Relaxed point defects in Rb2Cu2TiS4 (P42/mcm)

Each is one defect in a periodic cell, named by the atoms that it adds and removes. Nearby atoms may have rearranged, and its site needn't be the most stable one. Unless it was free, the lattice is the bulk crystal's, which may come from another functional.

One S vacancy (Cu16Rb16S31Ti8, charge +2), relaxed in r2SCAN:
71
Lattice="11.1812 0 0 0 11.1812 0 0 0 13.2929" pbc="T T T"
S 9.84 1.277 2.025
S 1.28 9.841 2.024
S 4.232 1.278 2.092
S 1.28 4.229 2.09
S 6.916 4.236 2.064
S 4.239 6.911 2.065
S 9.858 6.989 2.115
S 6.99 9.855 2.112
Cu 10.798 2.998 3.022
Cu 3 10.797 3.024
Ti 0.048 0.047 3.267
Ti 5.574 5.57 3.329
Cu 8.376 5.61 3.307
Cu 5.615 8.372 3.305
Cu 8.438 0.013 3.383
Cu 5.591 2.776 3.351
Cu 2.78 5.585 3.351
Ti 11.177 5.637 3.371
Cu 0.022 8.436 3.382
Ti 5.64 11.175 3.371
S 6.957 1.347 4.621
S 4.228 4.223 4.592
S 9.806 4.26 4.599
S 6.918 6.914 4.585
S 1.352 6.951 4.621
S 4.265 9.801 4.598
S 10.007 10.003 4.663
Rb 4.196 1.48 6.723
Rb 1.482 4.192 6.723
Rb 7.021 4.162 6.681
Rb 4.164 7.019 6.681
Rb 9.691 7.048 6.706
Rb 7.05 9.689 6.705
Rb 9.612 1.523 6.791
Rb 1.525 9.609 6.79
S 1.33 1.328 8.618
S 6.922 1.342 8.73
S 4.252 4.249 8.717
S 9.842 4.267 8.706
S 1.344 6.92 8.73
S 6.927 6.926 8.716
S 4.269 9.841 8.707
S 9.836 9.834 8.701
Ti 0.003 0.002 9.932
Cu 2.794 0.015 9.929
Cu 0.015 2.791 9.929
Cu 5.58 2.797 9.988
Ti -0.001 5.587 9.983
Cu 2.799 5.577 9.987
Ti 5.59 5.588 9.977
Cu 8.382 5.594 9.975
Cu 5.596 8.38 9.975
Cu 11.177 8.384 9.976
Ti 5.59 11.179 9.984
Cu 8.387 11.175 9.977
S 4.238 1.331 11.23
S 9.863 1.339 11.209
S 1.333 4.236 11.23
S 6.923 4.255 11.24
S 4.256 6.921 11.239
S 9.844 6.927 11.239
S 6.928 9.842 11.239
S 1.341 9.862 11.208
Rb 1.487 1.485 13.194
Rb 7.02 1.463 13.248
Rb 9.677 4.17 13.193
Rb 1.465 7.018 13.248
Rb 4.172 9.676 13.192
Rb 9.686 9.685 13.186
Rb 4.131 4.129 13.272
Rb 7.041 7.038 13.286

One S vacancy (Cu16Rb16S31Ti8, charge +1, atomic moments summing to 0.7 μB), relaxed in r2SCAN:
71
Lattice="11.1812 0 0 0 11.1812 0 0 0 13.2929" pbc="T T T"
Rb 7.045 7.044 0.007
S 9.806 1.334 2.032
S 1.338 9.804 2.033
S 4.25 1.291 2.084
S 1.292 4.246 2.083
S 6.916 4.244 2.065
S 4.246 6.912 2.066
S 9.853 6.972 2.103
S 6.975 9.849 2.102
Cu 10.848 2.992 3.067
Cu 2.995 10.847 3.069
Ti 11.171 11.169 3.229
Ti 5.576 5.573 3.333
Cu 8.374 5.612 3.315
Cu 5.617 8.37 3.314
Cu 8.405 0.016 3.389
Cu 5.595 2.783 3.351
Ti -0.001 5.632 3.365
Cu 2.786 5.588 3.351
Cu 0.022 8.402 3.389
Ti 5.636 11.178 3.365
S 6.946 1.351 4.628
S 4.231 4.226 4.595
S 9.816 4.279 4.61
S 1.355 6.94 4.627
S 6.914 6.91 4.599
S 4.283 9.812 4.609
S 9.943 9.939 4.666
Rb 4.177 1.466 6.689
Rb 9.652 1.498 6.713
Rb 1.469 4.175 6.688
Rb 7.033 4.151 6.664
Rb 4.153 7.031 6.665
Rb 9.698 7.06 6.675
Rb 1.5 9.651 6.713
Rb 7.062 9.696 6.674
S 1.332 1.331 8.629
S 6.926 1.339 8.718
S 4.252 4.25 8.709
S 9.843 4.265 8.699
S 1.341 6.924 8.717
S 6.926 6.925 8.71
S 4.266 9.842 8.7
S 9.84 9.838 8.703
Ti 0.005 0.003 9.938
Cu 2.796 0.013 9.932
Cu 0.013 2.794 9.932
Cu 5.585 2.795 9.979
Ti -0.001 5.59 9.975
Cu 2.796 5.582 9.979
Ti 5.589 5.588 9.974
Cu 8.383 5.594 9.971
Cu 0 8.387 9.975
Cu 5.595 8.381 9.971
Ti 5.591 11.178 9.976
Cu 8.389 11.178 9.976
S 4.244 1.33 11.23
S 9.864 1.34 11.213
S 1.332 4.242 11.229
S 6.923 4.255 11.239
S 4.255 6.921 11.239
S 9.845 6.927 11.238
S 6.928 9.844 11.238
S 1.343 9.863 11.212
Rb 9.686 4.163 13.229
Rb 4.164 9.684 13.229
Rb 9.706 9.703 13.244
Rb 1.471 1.469 13.252
Rb 7.03 1.456 13.276
Rb 4.128 4.125 13.29
Rb 1.457 7.028 13.276

One Rb vacancy (Cu16Rb15S32Ti8, charge -1), relaxed in r2SCAN:
71
Lattice="11.1812 0 0 0 11.1812 0 0 0 13.2929" pbc="T T T"
S 6.922 4.248 2.039
S 4.248 6.922 2.039
S 4.269 1.334 2.11
S 9.831 1.34 2.094
S 1.338 4.268 2.109
S 9.861 6.924 2.06
S 1.34 9.83 2.092
S 6.923 9.861 2.057
Ti 0.007 0.005 3.322
Cu -0.001 2.798 3.348
Cu 5.612 2.797 3.346
Cu 2.799 5.614 3.348
Ti 5.589 5.588 3.297
Cu 8.385 5.581 3.306
Cu 0.012 8.388 3.349
Cu 5.584 8.384 3.305
Cu 8.39 0.005 3.351
Ti 11.18 5.597 3.353
Cu 2.799 11.171 3.352
Ti 5.598 11.178 3.354
S 1.339 1.334 4.608
S 6.934 1.332 4.627
S 4.267 4.266 4.598
S 9.83 4.26 4.607
S 1.334 6.931 4.629
S 6.925 6.923 4.571
S 4.262 9.826 4.608
S 9.852 9.85 4.611
Rb 4.123 1.459 6.643
Rb 9.726 1.461 6.644
Rb 1.46 4.121 6.642
Rb 7.055 4.131 6.641
Rb 4.133 7.054 6.643
Rb 9.712 7.06 6.642
Rb 1.463 9.726 6.643
Rb 7.062 9.711 6.641
S 1.339 1.338 8.677
S 6.931 1.331 8.66
S 4.266 4.266 8.686
S 9.83 4.258 8.677
S 1.333 6.932 8.659
S 6.924 6.921 8.71
S 4.261 9.829 8.677
S 9.85 9.849 8.676
Cu 8.389 0.008 9.938
Cu 5.606 2.796 9.938
Cu 11.178 2.792 9.936
Cu 2.796 5.614 9.939
Ti 11.179 5.595 9.934
Cu 0.006 8.387 9.939
Cu 2.798 11.178 9.934
Ti 5.596 11.178 9.934
Ti 0.007 0.005 9.961
Ti 5.588 5.587 9.985
Cu 8.384 5.579 9.975
Cu 5.583 8.382 9.976
S 4.267 1.334 11.178
S 9.833 1.337 11.194
S 6.921 4.247 11.243
S 1.338 4.266 11.177
S 4.249 6.921 11.245
S 9.857 6.921 11.226
S 1.338 9.83 11.193
S 6.923 9.858 11.225
Rb 7.049 1.465 13.288
Rb 3.941 3.942 13.289
Rb 9.877 3.999 13.288
Rb 1.465 7.047 13.289
Rb 7.052 7.051 13.289
Rb 9.815 9.814 13.29
Rb 3.999 9.874 13.289

One Cu vacancy (Cu15Rb16S32Ti8, charge -1), relaxed in r2SCAN:
71
Lattice="11.1812 0 0 0 11.1812 0 0 0 13.2929" pbc="T T T"
Rb 7.061 1.456 0.025
Rb 4.124 4.131 0.025
Rb 7.069 7.04 0.004
Rb 1.452 7.073 0.004
Rb 4.115 9.729 0.004
Rb 9.73 9.694 0.004
Rb 1.432 1.497 0.1
Rb 9.753 4.09 0.101
S 9.811 1.222 1.993
S 1.378 4.365 1.992
S 4.288 6.945 2.034
S 6.9 9.824 2.032
S 4.251 1.321 2.07
S 6.938 4.267 2.071
S 9.844 6.932 2.059
S 1.344 9.839 2.06
Ti 0.001 0.022 3.322
Cu 5.595 2.793 3.325
Ti 0.004 5.564 3.32
Cu 2.804 5.633 3.276
Ti 5.594 5.601 3.323
Cu 0.005 8.383 3.326
Cu 5.598 8.383 3.323
Cu 8.384 11.137 3.277
Ti 5.593 11.166 3.322
Cu 8.389 5.633 3.37
Cu 2.8 11.136 3.37
S 6.938 1.32 4.575
S 4.25 4.264 4.574
S 1.347 6.93 4.586
S 6.902 6.943 4.613
S 4.286 9.821 4.61
S 9.84 9.834 4.584
S 1.373 1.225 4.65
S 9.813 4.359 4.65
Rb 9.751 1.496 6.547
Rb 1.434 4.088 6.547
Rb 4.121 1.457 6.62
Rb 7.062 4.129 6.62
Rb 4.116 7.041 6.642
Rb 9.73 7.072 6.642
Rb 1.453 9.695 6.641
Rb 7.069 9.727 6.641
S 1.336 1.342 8.7
S 6.925 1.341 8.694
S 4.256 4.248 8.694
S 9.846 4.247 8.7
S 1.338 6.917 8.704
S 6.928 6.922 8.705
S 4.253 9.849 8.705
S 9.843 9.854 8.705
Ti 0 0.009 9.967
Cu 2.796 0.015 9.969
Ti 5.591 0.006 9.967
Cu 8.386 0.015 9.963
Cu 0 2.795 9.966
Cu 5.591 2.795 9.966
Ti 0.001 5.58 9.967
Cu 2.796 5.575 9.963
Ti 5.591 5.583 9.967
Cu 8.386 5.576 9.969
Cu 0 8.385 9.966
Cu 5.591 8.385 9.965
S 4.259 1.338 11.243
S 9.848 1.34 11.236
S 1.334 4.249 11.236
S 6.923 4.251 11.242
S 4.256 6.919 11.231
S 9.846 6.914 11.232
S 1.336 9.856 11.232
S 6.926 9.851 11.23

One Ti vacancy (Cu16Rb16S32Ti7, charge -4), loosely relaxed in r2SCAN:
71
Lattice="11.1812 0 0 0 11.1812 0 0 0 13.2929" pbc="T T T"
Rb 4.078 4.076 0.045
Rb 7.105 7.104 0.045
Rb 7.092 1.428 0.072
Rb 9.754 4.092 0.072
Rb 1.431 7.093 0.073
Rb 4.09 9.751 0.073
Rb 1.302 1.298 0.428
Rb 9.885 9.881 0.426
S 4.292 1.344 2.037
S 9.666 1.522 2.007
S 1.346 4.29 2.036
S 6.91 4.272 2.038
S 4.274 6.907 2.041
S 9.839 6.894 2.037
S 1.523 9.663 2.016
S 6.896 9.836 2.035
Cu 2.717 0.007 3.323
Ti 5.596 -0.001 3.321
Cu 8.485 0.005 3.321
Cu 0.003 2.715 3.322
Cu 5.597 2.797 3.327
Ti 0.002 5.592 3.321
Cu 2.8 5.591 3.328
Ti 5.592 5.589 3.328
Cu 8.385 5.588 3.323
Cu 5.593 8.383 3.323
Cu 11.179 8.479 3.324
S 6.905 1.342 4.605
S 1.522 1.523 4.628
S 4.271 4.266 4.608
S 9.841 4.282 4.604
S 1.345 6.898 4.607
S 6.915 6.911 4.606
S 9.661 9.661 4.63
S 4.287 9.837 4.606
Rb 9.887 1.296 6.22
Rb 1.299 9.884 6.214
Rb 4.093 1.431 6.574
Rb 1.436 4.088 6.576
Rb 7.108 4.074 6.602
Rb 4.077 7.105 6.604
Rb 9.751 7.09 6.574
Rb 7.095 9.747 6.576
S 1.33 1.333 8.694
S 6.929 1.339 8.701
S 4.258 4.26 8.697
S 9.843 4.252 8.701
S 1.336 6.932 8.702
S 6.922 6.923 8.696
S 4.249 9.845 8.702
S 9.849 9.852 8.694
Ti -0.001 0.001 9.965
Cu 2.788 0.004 9.965
Ti 5.59 0 9.967
Cu 8.392 0.003 9.964
Cu 5.589 2.792 9.968
Cu 11.179 2.789 9.964
Ti 0 5.591 9.968
Cu 2.792 5.593 9.967
Ti 5.59 5.591 9.968
Cu 8.389 5.592 9.967
Cu 5.589 8.39 9.967
Cu 11.178 8.394 9.965
S 4.253 1.335 11.236
S 9.852 1.33 11.239
S 1.335 4.253 11.233
S 6.92 4.262 11.242
S 4.262 6.92 11.243
S 9.846 6.929 11.235
S 6.929 9.847 11.233
S 1.328 9.854 11.238

One Ti vacancy (Cu16Rb16S32Ti7, charge -3, atomic moments summing to 0.8 μB), loosely relaxed in r2SCAN:
71
Lattice="11.1812 0 0 0 11.1812 0 0 0 13.2929" pbc="T T T"
Rb 4.081 4.08 0.026
Rb 7.104 7.102 0.026
Rb 7.08 1.44 0.052
Rb 9.743 4.103 0.052
Rb 1.442 7.081 0.051
Rb 4.102 9.741 0.052
Rb 1.305 1.301 0.362
Rb 9.882 9.878 0.364
S 9.669 1.514 2.031
S 6.91 4.273 2.047
S 4.275 6.908 2.049
S 1.516 9.667 2.033
S 4.27 1.337 2.053
S 1.339 4.268 2.051
S 9.847 6.914 2.053
S 6.916 9.845 2.051
Cu 2.666 0.026 3.328
Ti 5.593 -0.001 3.321
Cu 0.028 2.664 3.324
Cu 5.594 2.797 3.327
Ti 0.002 5.59 3.321
Cu 2.799 5.589 3.328
Ti 5.593 5.59 3.33
Cu 8.386 5.591 3.327
Cu 5.595 8.384 3.328
Cu 11.159 8.517 3.329
Cu 8.52 11.157 3.326
S 6.904 1.336 4.597
S 1.424 1.423 4.622
S 4.265 4.262 4.605
S 9.847 4.279 4.596
S 1.339 6.9 4.598
S 6.922 6.918 4.606
S 4.282 9.844 4.597
S 9.76 9.758 4.622
Rb 9.831 1.349 6.346
Rb 1.351 9.83 6.345
Rb 4.08 1.438 6.585
Rb 1.441 4.077 6.585
Rb 7.095 4.087 6.618
Rb 4.089 7.093 6.619
Rb 9.746 7.105 6.584
Rb 7.108 9.744 6.585
S 1.333 1.336 8.697
S 6.926 1.337 8.69
S 4.258 4.259 8.69
S 9.845 4.256 8.69
S 1.335 6.929 8.69
S 6.924 6.925 8.688
S 4.254 9.848 8.69
S 9.846 9.849 8.697
Ti 0 0.001 9.963
Cu 2.792 0.002 9.96
Ti 5.591 0.001 9.962
Cu 8.39 0.006 9.959
Cu 5.589 2.792 9.961
Cu 11.178 2.793 9.959
Ti 0.001 5.592 9.962
Cu 2.792 5.592 9.96
Ti 5.591 5.591 9.959
Cu 8.391 5.595 9.96
Cu 0.001 8.391 9.959
Cu 5.592 8.391 9.96
S 4.254 1.334 11.232
S 9.851 1.332 11.232
S 1.334 4.254 11.229
S 6.92 4.263 11.234
S 4.264 6.92 11.235
S 9.849 6.929 11.231
S 1.331 9.853 11.231
S 6.929 9.85 11.229

One interstitial S atom (Cu16Rb16S33Ti8, charge -2), loosely relaxed in r2SCAN:
73
Lattice="11.1812 0 0 0 11.1812 0 0 0 13.2929" pbc="T T T"
Rb 7.032 1.477 0.042
Rb 4.11 9.726 0.044
Rb 1.423 1.495 0.103
Rb 4.063 4.166 0.144
Rb 7.099 7.036 0.054
Rb 9.738 9.662 0.057
S 0.993 4.538 1.036
S 6.998 4.234 2.049
S 9.96 6.849 1.986
S 1.383 9.776 2.035
S 6.896 9.882 2.001
S 9.864 1.242 2.106
S 4.322 6.903 2.125
S 4.241 1.355 2.182
Ti 0.326 5.282 3.203
Cu 8.534 5.618 3.278
Cu 0.045 8.243 3.282
Cu 5.649 8.4 3.314
Ti 11.169 10.992 3.345
Cu 8.385 11.111 3.324
Cu 5.699 2.809 3.397
Ti 5.783 5.632 3.351
Cu 2.799 11.064 3.398
Ti 5.603 11.177 3.36
Cu 11.095 2.578 3.467
Cu 3.091 5.616 3.621
S 1.93 3.644 3.707
S 7.098 7.03 4.541
S 9.776 9.668 4.534
S 6.977 1.286 4.631
S 9.846 4.239 4.569
S 1.386 6.916 4.602
S 4.321 9.802 4.637
S 1.257 0.886 4.827
S 4.688 4.363 4.833
Rb 9.798 6.978 6.521
Rb 9.718 1.43 6.605
Rb 4.073 1.515 6.569
Rb 4.17 7.076 6.634
Rb 7.233 4.141 6.678
Rb 1.416 4.162 6.734
Rb 1.445 9.538 6.683
Rb 7.085 9.698 6.652
S 1.31 1.332 8.679
S 6.895 1.339 8.696
S 4.247 4.272 8.673
S 9.801 4.262 8.687
S 1.318 6.957 8.687
S 6.9 6.958 8.684
S 4.239 9.869 8.702
S 9.807 9.859 8.678
Ti 11.152 0.01 9.944
Cu 5.545 2.801 9.949
Cu 11.144 2.785 9.923
Cu 2.79 5.61 9.921
Ti 5.564 5.61 9.945
Cu 8.352 5.623 9.937
Ti 11.164 5.596 9.937
Cu 11.138 8.405 9.936
Cu 2.779 0.035 9.961
Ti 5.569 0.014 9.978
Cu 8.359 0.007 9.966
Cu 5.567 8.403 9.974
S 1.337 4.239 11.085
S 9.822 1.327 11.231
S 6.873 4.266 11.199
S 4.245 6.936 11.232
S 9.819 6.942 11.195
S 1.312 9.876 11.199
S 6.904 9.858 11.246
S 4.239 1.347 11.252
Rb 9.464 4.147 13.164
Rb 1.444 7.262 13.175

One interstitial S atom (Cu16Rb16S33Ti8, charge -1, atomic moments summing to 0.7 μB), loosely relaxed in r2SCAN:
73
Lattice="11.1812 0 0 0 11.1812 0 0 0 13.2929" pbc="T T T"
Rb 7.036 1.452 0.049
Rb 7.075 7.034 0.039
Rb 9.734 9.696 0.038
Rb 1.426 1.497 0.082
Rb 4.095 4.163 0.086
Rb 4.137 9.733 0.051
S 0.993 4.598 0.995
S 9.927 6.845 1.979
S 9.888 1.282 2.149
S 6.973 4.208 2.08
S 4.31 6.885 2.147
S 1.385 9.8 2.079
S 6.922 9.85 2.056
S 4.269 1.323 2.161
S 1.875 3.716 3.073
Ti 0.205 5.387 3.18
Cu 8.505 5.583 3.275
Cu 0.009 8.266 3.275
Cu 5.66 2.78 3.41
Ti 5.731 5.589 3.376
Cu 5.646 8.369 3.355
Ti 0.003 11.04 3.376
Cu 2.812 11.114 3.409
Cu 8.403 11.126 3.355
Ti 5.613 11.159 3.383
Cu 11.141 2.566 3.639
Cu 3.024 5.632 3.638
S 6.973 1.288 4.646
S 9.888 4.249 4.587
S 1.342 6.884 4.587
S 7.08 6.96 4.567
S 9.812 9.69 4.565
S 4.302 9.8 4.646
S 1.288 1.04 4.821
S 4.55 4.303 4.821
Rb 1.483 4.104 6.603
Rb 9.78 6.99 6.582
Rb 4.14 1.448 6.654
Rb 9.696 1.422 6.661
Rb 7.181 4.129 6.686
Rb 4.165 7.072 6.664
Rb 1.459 9.588 6.684
Rb 7.08 9.688 6.669
S 1.321 1.335 8.674
S 6.908 1.33 8.724
S 4.253 4.261 8.676
S 9.82 4.256 8.668
S 1.331 6.947 8.67
S 6.912 6.952 8.693
S 4.253 9.86 8.724
S 9.815 9.853 8.69
Ti 11.161 0.015 9.942
Cu 11.159 2.791 9.915
Cu 2.795 5.602 9.915
Ti 5.57 5.604 9.944
Cu 8.367 5.608 9.934
Ti 11.176 5.591 9.922
Cu 11.155 8.398 9.934
Cu 2.789 0.04 9.962
Ti 5.58 0.005 10.004
Cu 5.55 2.795 9.963
Cu 5.583 8.396 9.99
Cu 8.37 11.176 9.99
S 1.341 4.242 11.099
S 9.836 1.333 11.232
S 6.881 4.262 11.2
S 4.25 6.928 11.234
S 9.836 6.928 11.197
S 1.324 9.886 11.197
S 4.243 1.344 11.265
S 6.915 9.849 11.271
Rb 9.449 4.108 13.144
Rb 1.477 7.323 13.142

One interstitial Rb atom (Cu16Rb17S32Ti8, charge +1), loosely relaxed in r2SCAN:
73
Lattice="11.1812 0 0 0 11.1812 0 0 0 13.2929" pbc="T T T"
S 4.24 0.781 1.725
S 0.878 4.259 1.717
S 6.879 4.367 1.942
S 9.771 1.191 2.028
S 9.772 6.969 2.023
S 1.236 9.725 2.037
S 4.32 6.943 2.106
S 6.997 9.767 2.067
Cu 10.683 2.957 2.986
Rb 3.177 3.061 3.149
Ti 11.099 5.608 3.249
Cu 8.369 5.64 3.264
Cu 5.704 8.37 3.349
Cu 11.056 8.363 3.331
Cu 2.798 10.867 3.277
Ti 5.595 11.07 3.269
Ti 11.172 11.105 3.339
Cu 6.951 2.796 3.362
Cu 8.375 11.076 3.378
Ti 5.659 5.669 3.454
Cu 3.092 6.295 3.841
S 9.764 4.275 4.551
S 1.171 6.942 4.642
S 7.071 7.003 4.583
S 4.323 9.755 4.612
S 9.835 9.815 4.645
S 1.406 1.075 4.667
S 6.921 1.176 4.718
S 4.356 4.844 5.101
Rb 9.744 1.464 6.647
Rb 4.136 1.442 6.731
Rb 1.416 4.152 6.704
Rb 9.698 7.047 6.698
Rb 1.438 9.663 6.713
Rb 7.068 9.699 6.72
Rb 7.092 4.144 6.76
Rb 4.12 7.293 6.954
S 1.324 1.342 8.693
S 6.917 1.336 8.715
S 4.23 4.238 8.705
S 9.816 4.255 8.699
S 1.306 6.918 8.71
S 6.924 6.95 8.712
S 9.827 9.84 8.679
S 4.236 9.891 8.771
Cu 11.15 2.784 9.941
Cu 2.761 5.552 9.948
Ti 5.572 5.587 9.932
Cu 8.375 11.162 9.948
Ti 11.162 11.176 9.939
Cu 2.768 0.044 10.001
Ti 5.592 0.019 10.013
Cu 5.56 2.79 9.959
Cu 8.363 5.607 9.957
Ti 11.153 5.585 9.969
Cu 5.6 8.396 9.996
Cu 11.144 8.381 9.95
S 9.822 1.318 11.208
S 1.302 4.234 11.21
S 6.889 4.256 11.205
S 4.225 6.899 11.197
S 9.818 6.931 11.223
S 1.303 9.836 11.209
S 6.933 9.844 11.247
S 4.243 1.353 11.256
Rb 4.092 4.141 13.149
Rb 9.546 4.11 13.091
Rb 4.081 9.509 13.119
Rb 1.382 1.38 13.214
Rb 7.03 1.396 13.238
Rb 7.04 7.082 13.233
Rb 9.707 9.701 13.228
Rb 1.404 7.036 13.252

One interstitial Cu atom (Cu17Rb16S32Ti8, charge +1), relaxed in r2SCAN:
73
Lattice="11.1812 0 0 0 11.1812 0 0 0 13.2929" pbc="T T T"
S 4.215 1.369 2.038
S 1.372 4.214 2.039
S 9.852 1.331 2.052
S 6.919 4.254 2.05
S 4.257 6.916 2.052
S 9.863 6.908 2.063
S 1.334 9.852 2.051
S 6.91 9.859 2.062
Ti 0.005 0.003 3.314
Ti 5.584 0.002 3.328
Cu 8.386 0.008 3.322
Cu 2.786 2.785 3.322
Cu 5.634 2.79 3.318
Cu 11.141 2.794 3.322
Ti 0.005 5.583 3.33
Cu 2.796 5.629 3.325
Ti 5.584 5.581 3.313
Cu 8.385 5.575 3.322
Cu 0.015 8.384 3.322
Cu 5.578 8.383 3.323
Cu 2.793 11.143 3.327
S 6.922 1.332 4.589
S 1.373 1.371 4.608
S 4.213 4.208 4.599
S 9.851 4.253 4.592
S 1.336 6.919 4.591
S 6.911 6.907 4.58
S 4.256 9.848 4.591
S 9.861 9.857 4.581
Rb 4.144 1.446 6.722
Rb 9.71 1.465 6.677
Rb 1.446 4.144 6.721
Rb 7.059 4.123 6.677
Rb 4.124 7.058 6.677
Rb 9.715 7.055 6.662
Rb 1.466 9.71 6.677
Rb 7.055 9.715 6.662
S 1.334 1.335 8.701
S 6.931 1.332 8.707
S 4.253 4.254 8.7
S 9.838 4.259 8.705
S 1.332 6.932 8.706
S 6.929 6.93 8.693
S 4.257 9.839 8.705
S 9.84 9.842 8.69
Cu 5.592 2.794 9.964
Cu 11.174 2.794 9.963
Cu 2.794 5.594 9.965
Ti 5.593 5.593 9.959
Cu 8.385 5.602 9.965
Ti 11.176 5.594 9.972
Cu 5.6 8.385 9.965
Cu 11.166 8.385 9.963
Cu 2.794 11.175 9.964
Ti 5.593 11.176 9.972
Cu 8.384 11.167 9.963
Ti 11.176 11.177 9.958
S 4.256 1.332 11.233
S 9.84 1.328 11.227
S 1.332 4.256 11.232
S 6.929 4.259 11.227
S 4.259 6.929 11.228
S 9.843 6.927 11.242
S 1.328 9.84 11.226
S 6.926 9.843 11.242
Rb 1.444 1.444 13.213
Rb 4.145 4.144 13.214
Rb 7.059 1.464 13.259
Rb 9.712 4.123 13.258
Rb 1.465 7.058 13.259
Rb 7.054 7.053 13.274
Rb 4.124 9.711 13.259
Rb 9.717 9.716 13.274

One interstitial Ti atom (Cu16Rb16S32Ti9, charge +4), loosely relaxed in r2SCAN:
73
Lattice="11.1812 0 0 0 11.1812 0 0 0 13.2929" pbc="T T T"
S 9.845 1.339 2.051
S 4.163 1.424 2.061
S 1.428 4.161 2.058
S 6.926 4.245 2.051
S 4.248 6.924 2.052
S 9.887 6.882 2.081
S 1.344 9.844 2.053
S 6.885 9.883 2.081
Cu 8.383 0.02 3.318
Ti 2.796 2.794 3.329
Cu 5.683 2.794 3.325
Cu 11.093 2.792 3.318
Ti 5.606 5.603 3.262
Cu 8.39 5.562 3.316
Cu 2.799 5.678 3.327
Cu 0.027 8.38 3.316
Cu 5.567 8.386 3.318
Cu 2.793 11.095 3.326
Ti 11.166 11.164 3.263
Ti 11.172 5.598 3.382
Ti 5.602 11.168 3.381
S 6.899 6.894 4.548
S 9.875 9.87 4.548
S 6.929 1.341 4.591
S 1.423 1.42 4.584
S 4.169 4.166 4.585
S 9.846 4.242 4.59
S 1.346 6.925 4.591
S 4.247 9.842 4.59
Rb 9.705 7.063 6.736
Rb 7.061 9.707 6.737
Rb 9.674 1.465 6.773
Rb 7.094 4.123 6.772
Rb 4.123 7.095 6.773
Rb 1.465 9.675 6.772
Rb 4.17 1.417 6.867
Rb 1.418 4.17 6.866
S 1.338 1.337 8.693
S 6.932 1.328 8.732
S 4.25 4.25 8.691
S 9.834 4.262 8.73
S 1.326 6.934 8.73
S 6.937 6.938 8.688
S 4.26 9.835 8.732
S 9.831 9.833 8.688
Ti 5.597 5.598 9.939
Ti 11.17 11.172 9.939
Cu 2.793 0.001 9.965
Cu 0 2.795 9.963
Cu 5.583 2.794 9.966
Cu 2.793 5.585 9.964
Cu 8.384 5.618 9.965
Ti 11.17 5.599 9.994
Cu 5.62 8.384 9.966
Cu 11.151 8.385 9.964
Cu 8.384 11.15 9.965
Ti 5.597 11.171 9.996
S 4.25 1.336 11.243
S 9.837 1.326 11.203
S 1.335 4.251 11.241
S 6.931 4.263 11.204
S 4.261 6.931 11.204
S 9.833 6.936 11.248
S 1.323 9.837 11.204
S 6.936 9.834 11.247
Rb 1.418 1.418 13.073
Rb 4.169 4.169 13.073
Rb 7.094 1.467 13.162
Rb 9.678 4.123 13.163
Rb 1.464 7.092 13.163
Rb 7.062 7.062 13.199
Rb 4.12 9.676 13.163
Rb 9.707 9.707 13.199

One interstitial Ti atom (Cu16Rb16S32Ti9, charge +2, atomic moments summing to 1.6 μB), loosely relaxed in r2SCAN:
73
Lattice="11.1812 0 0 0 11.1812 0 0 0 13.2929" pbc="T T T"
S 9.841 1.332 2.032
S 4.238 1.353 2.046
S 1.354 4.233 2.047
S 6.931 4.254 2.031
S 4.254 6.929 2.034
S 1.334 9.841 2.032
S 9.87 6.9 2.078
S 6.902 9.868 2.079
Cu 8.384 0.021 3.322
Ti 2.795 2.79 3.274
Cu 5.697 2.799 3.34
Cu 11.077 2.788 3.342
Ti 5.602 5.601 3.269
Cu 8.388 5.565 3.321
Cu 2.801 5.69 3.344
Cu 0.024 8.382 3.321
Cu 5.567 8.386 3.322
Cu 2.789 11.078 3.343
Ti 11.169 11.167 3.272
Ti 11.172 5.598 3.385
Ti 5.6 11.17 3.385
S 6.946 1.345 4.614
S 1.366 1.364 4.601
S 4.224 4.218 4.597
S 9.827 4.241 4.613
S 1.348 6.943 4.612
S 6.904 6.902 4.562
S 4.243 9.825 4.613
S 9.867 9.864 4.563
Rb 9.696 1.457 6.718
Rb 7.072 4.131 6.717
Rb 4.131 7.073 6.718
Rb 9.708 7.061 6.687
Rb 1.457 9.697 6.717
Rb 7.062 9.708 6.687
Rb 4.148 1.441 6.786
Rb 1.441 4.147 6.785
S 1.334 1.334 8.699
S 6.93 1.326 8.715
S 4.253 4.254 8.698
S 9.838 4.263 8.713
S 1.326 6.931 8.714
S 6.935 6.936 8.686
S 4.263 9.839 8.714
S 9.834 9.834 8.686
Ti 5.597 5.598 9.946
Ti 11.171 11.171 9.946
Cu 5.596 2.794 9.964
Cu 11.17 2.793 9.962
Cu 2.794 5.597 9.963
Cu 8.386 5.612 9.962
Ti 11.173 5.596 9.983
Cu 5.612 8.386 9.962
Cu 11.156 8.382 9.961
Cu 2.793 11.17 9.964
Ti 5.595 11.174 9.984
Cu 8.382 11.156 9.962
S 4.254 1.332 11.236
S 9.836 1.322 11.215
S 1.332 4.254 11.235
S 6.932 4.265 11.215
S 4.264 6.932 11.215
S 9.838 6.93 11.245
S 1.322 9.836 11.215
S 6.93 9.838 11.245
Rb 1.429 1.429 13.126
Rb 4.16 4.159 13.126
Rb 7.072 1.453 13.224
Rb 9.699 4.134 13.224
Rb 1.454 7.07 13.224
Rb 7.067 7.066 13.245
Rb 4.135 9.697 13.224
Rb 9.703 9.702 13.245
